Relaxed surfaces of Hf2Ti5 (R-3m)

Miller indices refer to the conventional cell with roughly a = 4.6 Å, c = 40.6 Å. A slab's termination, or an adsorbate's site, needn't be the most stable one. Unless it was free, the lattice is the bulk crystal's, which may come from another functional.

A (0 1 -1 14) slab (20 Hf and 50 Ti atoms), relaxed in PBEsol with the first 14 atoms held:
70
Lattice="4.6226 0 0 0 23.1411 0 0 0 25.1667" pbc="T T F"
Ti 0 7.953 12.225
Ti 2.311 12.914 12.227
Ti 2.311 3.079 12.34
Ti 0 17.903 12.268
Hf 0 4.878 12.54
Ti 0 1.613 12.597
Hf 2.311 9.859 12.57
Hf 0 14.837 12.596
Hf 2.311 19.818 12.627
Ti 2.311 23.082 12.57
Ti 0 21.617 12.827
Ti 2.311 6.793 12.899
Ti 0 11.782 12.94
Ti 2.311 16.742 12.942
Ti 0 4.736 7.529
Ti 2.311 9.397 7.488
Ti 0 14.382 7.514
Ti 2.311 19.314 7.521
Hf 0 11.362 7.876
Hf 2.311 16.321 7.873
Ti 2.311 6.542 7.976
Hf 0 21.095 8.013
Ti 0 1.715 8.187
Hf 2.311 3.544 8.224
Ti 2.311 23.024 8.172
Ti 0 8.33 8.269
Ti 2.311 13.313 8.265
Ti 0 18.192 8.261
Ti 0 6.222 9.837
Ti 2.311 11.152 9.811
Ti 0 16.092 9.84
Ti 2.311 21.116 9.917
Ti 2.311 1.589 10.095
Ti 0 3.333 10.169
Hf 2.311 8.13 10.193
Hf 0 13.061 10.199
Hf 2.311 17.986 10.233
Hf 0 22.939 10.252
Ti 2.311 5.112 10.618
Ti 0 10.058 10.594
Ti 2.311 15.002 10.597
Ti 0 19.872 10.614
Ti 0 19.584 14.548
Ti 2.311 4.823 14.553
Ti 0 9.694 14.57
Ti 2.311 14.637 14.572
Hf 2.311 1.757 14.914
Hf 0 6.709 14.933
Hf 2.311 11.634 14.967
Hf 0 16.566 14.974
Ti 2.311 21.363 14.998
Ti 0 23.107 15.072
Ti 0 3.579 15.25
Ti 2.311 8.604 15.327
Ti 2.311 18.473 15.329
Ti 0 13.544 15.356
Ti 2.311 6.504 16.906
Ti 0 11.382 16.902
Ti 2.311 16.365 16.898
Hf 0 21.152 16.943
Ti 0 1.672 16.995
Ti 2.311 22.981 16.98
Hf 2.311 3.601 17.154
Ti 0 18.154 17.191
Hf 0 8.375 17.294
Hf 2.311 13.333 17.291
Ti 0 5.381 17.646
Ti 2.311 19.96 17.638
Ti 2.311 10.313 17.653
Ti 0 15.298 17.679

A (0001) slab (4 Hf and 10 Ti atoms), relaxed in PBEsol with the first 5 atoms held:
14
Lattice="4.6226 0 0 -2.3113 4.0033 0 0 0 27.4332" pbc="T T F"
Ti 0 2.669 12.466
Ti 0 0 12.607
Hf 2.311 1.334 14.01
Ti 0 2.669 15.444
Ti 0 0 15.536
Ti 0 0 7.267
Ti 2.311 1.334 8.347
Ti 0 2.669 8.805
Ti 0 0 9.753
Hf 2.311 1.334 11.096
Hf 2.311 1.334 16.986
Ti 0 2.669 18.43
Ti 0 0 18.453
Hf 2.311 1.334 19.833

A (10-17) slab (16 Hf and 40 Ti atoms), relaxed in PBEsol with the first 24 atoms held:
56
Lattice="4.6226 0 0 -2.3113 16.5454 0 0 0 27.0637" pbc="T T F"
Ti 0 6.052 11.044
Hf 0 15.506 11.045
Hf 2.311 8.358 11.084
Ti 0 0.989 11.274
Ti 0 10.399 11.304
Ti 2.311 1.626 12.455
Ti 2.311 11.036 12.485
Hf 0 3.668 12.675
Ti 2.311 5.973 12.715
Hf 0 13.064 12.715
Ti 0 8.101 12.876
Ti 2.311 15.077 12.955
Ti 0 15.754 14.108
Ti 0 6.184 14.188
Hf 0 1.221 14.349
Ti 2.311 8.312 14.349
Hf 0 10.618 14.388
Ti 2.311 3.249 14.578
Ti 2.311 12.659 14.609
Ti 0 3.886 15.759
Ti 0 13.296 15.79
Hf 2.311 5.928 15.98
Ti 0 8.233 16.019
Hf 2.311 15.324 16.019
Ti 0 1.608 7.592
Hf 0 5.845 7.81
Ti 2.311 8.547 7.792
Ti 0 10.717 7.883
Hf 2.311 13.254 7.864
Ti 2.311 3.796 8.008
Ti 0 15.394 7.977
Ti 2.311 15.909 9.169
Ti 2.311 6.332 9.251
Ti 0 8.24 9.255
Hf 2.311 1.38 9.354
Hf 2.311 10.89 9.535
Ti 0 3.387 9.586
Ti 0 12.823 9.555
Ti 2.311 4.052 10.83
Ti 2.311 13.529 10.826
Ti 2.311 0.756 16.238
Ti 2.311 10.233 16.234
Ti 0 1.463 17.509
Hf 2.311 3.395 17.529
Ti 0 10.898 17.478
Hf 2.311 12.905 17.71
Ti 0 6.046 17.808
Ti 2.311 7.954 17.813
Ti 0 14.921 17.894
Ti 2.311 10.489 19.056
Ti 2.311 15.437 19.087
Hf 2.311 1.031 19.2
Ti 0 3.568 19.181
Ti 2.311 5.739 19.271
Hf 0 8.441 19.254
Ti 0 12.677 19.472

A (11-20) slab (20 Hf and 50 Ti atoms), relaxed in PBEsol with the first 14 atoms held:
70
Lattice="8.0065 0 0 2.6688 13.6564 0 0 0 24.2451" pbc="T T F"
Ti 2.669 0.046 12.123
Hf 8.007 1.479 12.123
Ti 5.338 2.883 12.123
Ti 2.669 3.024 12.123
Hf 8.007 4.443 12.123
Ti 5.338 5.667 12.123
Ti 2.669 6.324 12.123
Ti 8.007 7.332 12.123
Ti 5.338 7.99 12.123
Hf 2.669 9.213 12.123
Ti 8.007 10.633 12.123
Ti 5.338 10.774 12.123
Hf 2.669 12.177 12.123
Ti 8.007 13.61 12.123
Ti 5.406 5.617 7.343
Ti 5.269 8.039 7.343
Ti 2.68 0.12 7.573
Hf 7.989 1.472 7.611
Ti 5.324 2.831 7.59
Ti 2.688 3.094 7.62
Ti 7.987 10.562 7.62
Ti 5.352 10.826 7.59
Hf 2.686 12.184 7.611
Ti 7.995 13.537 7.573
Hf 7.948 4.42 7.659
Ti 2.738 6.354 7.722
Ti 7.937 7.303 7.722
Hf 2.727 9.236 7.659
Ti 6.683 0.064 9.775
Hf 4.008 1.484 9.79
Ti 1.31 2.832 9.767
Ti 6.67 3.029 9.813
Hf 4.013 4.472 9.763
Ti 1.265 5.604 9.759
Ti 6.626 6.206 9.79
Ti 4.05 7.45 9.79
Ti 9.41 8.052 9.759
Hf 6.663 9.184 9.763
Ti 4.006 10.628 9.813
Ti 9.366 10.824 9.767
Hf 6.668 12.173 9.79
Ti 3.993 13.593 9.775
Ti 6.67 3.029 14.432
Ti 4.006 10.628 14.432
Ti 6.683 0.064 14.47
Hf 4.008 1.484 14.456
Ti 1.31 2.832 14.479
Hf 4.013 4.472 14.482
Ti 1.265 5.604 14.486
Ti 6.626 6.206 14.455
Ti 4.05 7.45 14.455
Ti 9.41 8.052 14.486
Hf 6.663 9.184 14.482
Ti 9.366 10.824 14.479
Hf 6.668 12.173 14.456
Ti 3.993 13.593 14.47
Ti 2.738 6.354 16.523
Ti 7.937 7.303 16.523
Hf 7.989 1.472 16.634
Ti 2.688 3.094 16.625
Hf 7.948 4.42 16.586
Hf 2.727 9.236 16.586
Ti 7.987 10.562 16.625
Hf 2.686 12.184 16.634
Ti 2.68 0.12 16.673
Ti 5.324 2.831 16.655
Ti 5.352 10.826 16.655
Ti 7.995 13.537 16.673
Ti 5.406 5.617 16.902
Ti 5.269 8.039 16.902

A (1 0 -1 10) slab (16 Hf and 40 Ti atoms), relaxed in PBEsol with the first 22 atoms held:
56
Lattice="4.6226 0 0 0 19.0936 0 0 0 26.2415" pbc="T T F"
Ti 0 13.821 11.069
Ti 0 6.07 11.18
Hf 2.311 4.046 11.291
Ti 0 2.009 11.416
Ti 2.311 10.998 11.962
Hf 0 8.96 12.087
Ti 2.311 6.937 12.198
Ti 2.311 18.28 12.309
Ti 0 16.156 12.519
Hf 2.311 13.878 12.879
Ti 0 11.829 13.015
Ti 0 3.975 13.227
Hf 2.311 1.926 13.363
Ti 0 18.742 13.723
Ti 2.311 16.618 13.933
Ti 2.311 8.868 14.043
Hf 0 6.844 14.155
Ti 2.311 4.807 14.279
Ti 0 13.795 14.825
Hf 2.311 11.758 14.95
Ti 0 9.735 15.062
Ti 0 1.984 15.172
Ti 0 17.431 7.537
Hf 2.311 15.329 7.928
Ti 2.311 10.937 8.252
Ti 0 13.148 8.263
Hf 0 1.21 8.448
Ti 2.311 3.268 8.382
Ti 2.311 18.194 8.654
Ti 0 8.27 9.121
Hf 2.311 6.143 9.275
Ti 0 4.114 9.363
Ti 0 15.676 9.409
Ti 2.311 13.127 9.879
Hf 0 11.023 10
Ti 2.311 9.02 10.191
Ti 2.311 1.214 10.302
Hf 0 18.315 10.509
Ti 2.311 15.949 10.873
Ti 2.311 18.949 15.369
Hf 0 16.583 15.733
Ti 2.311 14.591 15.939
Ti 2.311 6.785 16.05
Hf 0 4.781 16.242
Ti 2.311 2.677 16.362
Ti 0 0.129 16.833
Ti 0 11.69 16.878
Hf 2.311 9.662 16.966
Ti 0 7.534 17.121
Ti 2.311 16.705 17.588
Hf 0 14.595 17.793
Ti 2.311 12.537 17.859
Ti 0 2.656 17.979
Ti 2.311 4.867 17.989
Hf 2.311 0.475 18.314
Ti 0 17.467 18.704

A (0 1 -1 11) slab (16 Hf and 40 Ti atoms), relaxed in PBEsol with the first 22 atoms held:
56
Lattice="4.6226 0 0 2.3113 20.0489 0 0 0 25.5836" pbc="T T F"
Ti 4.623 8.882 10.915
Hf 2.311 10.693 10.902
Ti 4.623 12.637 11.033
Ti 2.311 7.458 11.343
Ti 4.623 5.794 11.514
Ti 2.311 0.615 11.824
Ti 2.311 4.369 11.941
Hf 4.623 2.559 11.955
Ti 2.311 15.705 12.371
Hf 4.623 17.658 12.511
Ti 2.311 19.591 12.63
Ti 4.623 10.779 12.954
Hf 2.311 12.712 13.072
Ti 4.623 14.665 13.213
Ti 2.311 5.951 13.642
Hf 4.623 7.762 13.629
Ti 2.311 9.706 13.759
Ti 4.623 4.527 14.07
Ti 2.311 2.863 14.241
Ti 2.311 17.733 14.551
Ti 4.623 1.438 14.668
Hf 4.623 19.677 14.682
Ti 4.623 16.628 7.543
Hf 2.311 18.537 7.796
Ti 2.311 0.707 7.896
Ti 2.311 11.684 8.107
Hf 4.623 13.704 8.193
Ti 2.311 15.641 8.397
Ti 2.311 8.864 8.933
Ti 4.623 10.701 8.964
Ti 4.623 3.539 9.116
Ti 4.623 7.089 9.237
Hf 2.311 5.348 9.382
Ti 4.623 18.755 9.612
Hf 4.623 0.615 9.724
Ti 2.311 2.472 9.94
Ti 2.311 13.657 10.162
Hf 4.623 15.593 10.375
Ti 2.311 17.614 10.532
Ti 4.623 12.755 15.051
Hf 2.311 14.776 15.208
Ti 4.623 16.713 15.422
Ti 2.311 7.849 15.644
Hf 4.623 9.706 15.859
Ti 2.311 11.614 15.972
Hf 2.311 4.973 16.201
Ti 4.623 3.232 16.347
Ti 4.623 6.782 16.468
Ti 2.311 19.669 16.62
Ti 2.311 1.457 16.65
Ti 4.623 14.729 17.186
Hf 2.311 16.666 17.39
Ti 4.623 18.686 17.477
Ti 2.311 9.613 17.688
Hf 4.623 11.833 17.787
Ti 2.311 13.741 18.041
